Relaxed structures: P6/mmm YCu5(0001) on P-3c1 Mg4Nb2O9(0001)

1 cell of YCu5(0001) on 1 of Mg4Nb2O9(0001), with [2-1-10] along [11-20]; the film is strained by +2.9% and +2.9% in the plane and −2.1% along its normal. The learned potential PET-MAD placed the film on the substrate, for up to three pairs of terminations. DFT then relaxed up to 6 Å on each side of the interface, with the rest of the substrate held and the rest of the film rigid, and the same atoms of each slab alone.

The interface (15 Cu, 12 Mg, 6 Nb, 27 O and 3 Y atoms), relaxed in r2SCAN+rVV10:
63
Lattice="5.1378 0 0 -2.5689 4.4495 0 0 0 44.8" pbc="T T F"
Mg -0.002 2.964 6.695
O 1.679 0.129 7.043
O 4.184 1.386 7.04
O 1.841 2.925 7.044
Nb 2.567 4.447 7.858
Mg 2.568 1.481 8.429
O 0.744 1.305 9.356
O -1.814 3.15 9.359
O 1.064 4.442 9.357
Mg -0.001 2.966 10.223
Nb 0 0 10.866
O -0.747 1.55 11.678
O 1.6 3.028 11.678
O -0.853 4.321 11.678
Mg 2.569 1.483 12.626
Mg 0 2.966 13.082
O 3.422 0.128 14.031
O 0.969 1.422 14.031
O 3.316 2.9 14.031
Nb 0 0 14.831
Mg 2.569 1.483 15.522
O 1.491 0 16.339
O -0.746 1.291 16.339
O 1.823 3.158 16.339
Mg 0 2.966 17.156
Nb 0 0 17.848
O 0.747 1.55 18.647
O -1.6 3.028 18.647
O 0.853 4.321 18.647
Mg 2.569 1.483 19.596
Mg 0 2.966 20.052
O 1.716 0.128 21.001
O 4.169 1.422 21.001
O 1.822 2.9 21.001
Nb 0 0 21.811
Mg 2.568 1.484 22.464
O 3.643 0.017 23.318
O 0.76 1.287 23.319
O 3.301 3.148 23.319
Mg -0.001 2.968 24.164
Nb 5.136 0.001 24.827
O -0.69 1.577 25.62
O 1.544 3.069 25.622
O -0.863 4.257 25.62
Mg 2.566 1.485 26.193
Y 0.005 2.967 27.657
Cu 0.001 0.008 28.479
Cu 2.579 1.484 28.597
Cu 1.27 0.727 30.429
Cu 3.88 0.733 30.426
Cu 2.568 2.991 30.429
Y 0.006 2.965 32.189
Cu 2.576 1.481 32.359
Cu -2.563 4.449 32.398
Cu 1.293 0.74 34.31
Cu 3.863 0.741 34.31
Cu 2.578 2.963 34.31
Cu 0.008 0 36.252
Cu 2.578 1.482 36.255
Y 0.008 2.966 36.333
Cu 1.29 0.737 38.148
Cu 3.859 0.739 38.148
Cu 2.574 2.965 38.147

The strained slab of P6/mmm YCu5(0001) alone (15 Cu and 3 Y atoms), relaxed in r2SCAN+rVV10:
18
Lattice="5.1378 0 0 -2.5689 4.4495 0 0 0 23.04" pbc="T T F"
Cu 2.543 1.499 6.651
Cu -2.552 4.44 6.651
Y -0.004 2.97 6.819
Cu 1.28 0.745 8.613
Cu 3.849 0.745 8.603
Cu 2.564 2.97 8.613
Cu 5.136 0.002 10.582
Cu 2.562 1.488 10.582
Y -0.004 2.97 10.574
Cu 1.28 0.745 12.543
Cu 3.85 0.746 12.543
Cu 2.565 2.968 12.543
Cu 5.133 0.005 14.485
Cu 2.566 1.487 14.487
Y -0.005 2.971 14.566
Cu 1.277 0.743 16.381
Cu 3.846 0.744 16.381
Cu 2.561 2.97 16.379

The interface (15 Cu, 12 Mg, 6 Nb, 27 O and 3 Y atoms), relaxed in r2SCAN+rVV10:
63
Lattice="5.1378 0 0 -2.5689 4.4495 0 0 0 44.8" pbc="T T F"
Mg -0.002 2.964 7.002
O 1.679 0.129 7.35
O 4.184 1.386 7.347
O 1.841 2.925 7.351
Nb 2.567 4.447 8.165
Mg 2.568 1.481 8.736
O 0.744 1.305 9.663
O -1.814 3.15 9.666
O 1.064 4.442 9.664
Mg -0.001 2.966 10.53
Nb 0 0 11.173
O -0.747 1.55 11.984
O 1.6 3.028 11.984
O -0.853 4.321 11.984
Mg 2.569 1.483 12.933
Mg 0 2.966 13.389
O 3.422 0.128 14.338
O 0.969 1.422 14.338
O 3.316 2.9 14.338
Nb 0 0 15.137
Mg 2.569 1.483 15.829
O 1.491 0 16.646
O -0.746 1.291 16.646
O 1.823 3.158 16.646
Mg 0 2.966 17.463
Nb 0 0 18.154
O 0.747 1.55 18.954
O -1.6 3.028 18.954
O 0.853 4.321 18.954
Mg 2.569 1.483 19.903
Mg 0 2.966 20.359
O 1.716 0.128 21.307
O 4.169 1.422 21.307
O 1.822 2.9 21.307
Nb 0 0 22.109
Mg 2.569 1.484 22.791
O 0.743 1.304 23.619
O -1.813 3.154 23.62
O 1.068 4.442 23.619
Mg -0.001 2.967 24.555
Nb -0.001 0.001 25.097
O -0.747 1.528 25.928
O 1.618 3.041 25.927
O -0.874 4.333 25.927
Mg 2.568 1.484 26.643
Cu -0.149 1.496 28.062
Cu 1.358 3.58 28.063
Cu -1.208 3.832 28.061
Cu 0.004 0.011 29.991
Y 2.572 1.495 30.035
Cu 0.003 2.977 29.997
Cu 0.003 1.491 31.984
Cu -1.285 3.713 31.979
Cu 1.287 3.717 31.984
Y 2.571 1.491 33.89
Cu 0.001 0.009 33.96
Cu 0.002 2.974 33.96
Cu 0.001 1.49 35.921
Cu -1.282 3.716 35.919
Cu 1.286 3.715 35.92
Y 2.567 1.491 37.616
Cu 0 0.007 37.889
Cu -0.002 2.976 37.89

The strained slab of P6/mmm YCu5(0001) alone (15 Cu and 3 Y atoms), relaxed in r2SCAN+rVV10:
18
Lattice="5.1378 0 0 -2.5689 4.4495 0 0 0 23.04" pbc="T T F"
Cu -0.003 1.492 6.628
Cu -1.287 3.716 6.63
Cu 1.282 3.716 6.628
Y 2.567 1.491 8.389
Cu -0.006 0.01 8.533
Cu 0.002 2.972 8.533
Cu -0.002 1.492 10.483
Cu -1.286 3.716 10.477
Cu 1.283 3.716 10.484
Cu -0.002 0.009 12.449
Y 2.568 1.491 12.379
Cu -0.001 2.974 12.449
Cu -0.002 1.49 14.409
Cu -1.285 3.717 14.408
Cu 1.283 3.715 14.409
Y 2.564 1.491 16.105
Cu -0.003 0.008 16.378
Cu -0.005 2.976 16.379
